Relaxed crystal structures

LaNiBN (P4/nmm), relaxed in r2SCAN:
{"group": "P4/nmm", "origin": 2, "cell": {"a": 3.736, "c": 7.438}, "sites": [["La", "2c", 0.25, 0.25, 0.3232], ["Ni", "2a", 0.75, 0.25, 0], ["B", "2c", 0.25, 0.25, 0.8589], ["N", "2c", 0.25, 0.25, 0.6645]]}

LaMo2B6 (Immm), relaxed in r2SCAN:
{"group": "Immm", "cell": {"a": 3.193, "b": 7.035, "c": 8.606}, "sites": [["La", "2a", 0, 0, 0], ["Mo", "4j", 0.5, 0, 0.345], ["B", "4h", 0, 0.1541, 0.5], ["B", "8l", 0, 0.2366, 0.3049]]}

LaV2B6 (Immm), relaxed in PBE:
{"group": "Immm", "cell": {"a": 3.145, "b": 6.836, "c": 8.412}, "sites": [["La", "2a", 0, 0, 0], ["V", "4j", 0.5, 0, 0.3443], ["B", "4h", 0, 0.1346, 0.5], ["B", "8l", 0, 0.2324, 0.3009]]}

LaMn2B6 (Immm), relaxed in PBE:
{"group": "Immm", "cell": {"a": 3.138, "b": 6.528, "c": 8.327}, "sites": [["La", "2a", 0, 0, 0], ["Mn", "4j", 0.5, 0, 0.3446], ["B", "4h", 0, 0.1367, 0.5], ["B", "8l", 0, 0.2328, 0.3022]]}

LaVCrB6 (Imm2), relaxed in r2SCAN:
{"group": "Imm2", "cell": {"a": 3.132, "b": 6.748, "c": 8.398}, "sites": [["La", "2a", 0, 0, 0], ["V", "2b", 0.5, 0, 0.3447], ["Cr", "2b", 0.5, 0, 0.6531], ["B", "4d", 0, 0.1363, 0.5017], ["B", "4d", 0, 0.234, 0.3017], ["B", "4d", 0, 0.232, 0.6985]]}

LaVFeB6 (Imm2), relaxed in r2SCAN:
{"group": "Imm2", "cell": {"a": 3.133, "b": 6.664, "c": 8.376}, "sites": [["La", "2a", 0, 0, 0], ["V", "2b", 0.5, 0, 0.3421], ["Fe", "2b", 0.5, 0, 0.6524], ["B", "4d", 0, 0.1352, 0.5014], ["B", "4d", 0, 0.2342, 0.3005], ["B", "4d", 0, 0.2314, 0.6966]]}

La2BC2 (I4/mmm), relaxed in PBE:
{"group": "I4/mmm", "cell": {"a": 3.933, "c": 11.219}, "sites": [["La", "4e", 0, 0, 0.3557], ["B", "2a", 0, 0, 0], ["C", "4e", 0, 0, 0.1328]]}

La4BC5 (P4/mmm), relaxed in r2SCAN:
{"group": "P4/mmm", "cell": {"a": 3.937, "c": 11.066}, "sites": [["La", "2h", 0.5, 0.5, 0.1442], ["La", "2g", 0, 0, 0.3543], ["B", "1a", 0, 0, 0], ["C", "2g", 0, 0, 0.1341], ["C", "2h", 0.5, 0.5, 0.3772], ["C", "1d", 0.5, 0.5, 0.5]]}

La4BC5 (Cmmm), relaxed in r2SCAN:
{"group": "Cmmm", "cell": {"a": 5.574, "b": 11.054, "c": 5.565}, "sites": [["La", "4i", 0, 0.3553, 0], ["La", "4j", 0.5, 0.3553, 0.5], ["B", "2a", 0, 0, 0], ["C", "4i", 0, 0.1339, 0], ["C", "2c", 0.5, 0, 0.5], ["C", "4j", 0.5, 0.1232, 0.5]]}

La4BC4N (Pm), relaxed in PBE:
{"group": "Pm", "cell": {"a": 6.016, "b": 5.529, "c": 5.536, "beta": 114.67}, "sites": [["La", "1a", 0.2849, 0, 0.6782], ["La", "1a", 0.7057, 0, 0.3722], ["La", "1b", 0.2829, 0.5, 0.1789], ["La", "1b", 0.7067, 0.5, 0.8707], ["B", "1a", 0.0054, 0, 0.0314], ["N", "1a", 0.2629, 0, 0.1632], ["C", "1a", 0.7364, 0, 0.8892], ["C", "1b", -0.0088, 0.5, 0.5217], ["C", "1b", 0.241, 0.5, 0.6565], ["C", "1b", 0.7419, 0.5, 0.39]]}

La4BC5 (P2/m), relaxed in r2SCAN:
{"group": "P2/m", "cell": {"a": 5.659, "b": 5.577, "c": 5.67, "beta": 106.89}, "sites": [["La", "2m", 0.285, 0, 0.6784], ["La", "2n", 0.2815, 0.5, 0.1908], ["B", "1a", 0, 0, 0], ["C", "1f", 0, 0.5, 0.5], ["C", "2m", 0.254, 0, 0.1642], ["C", "2n", 0.2268, 0.5, 0.6666]]}
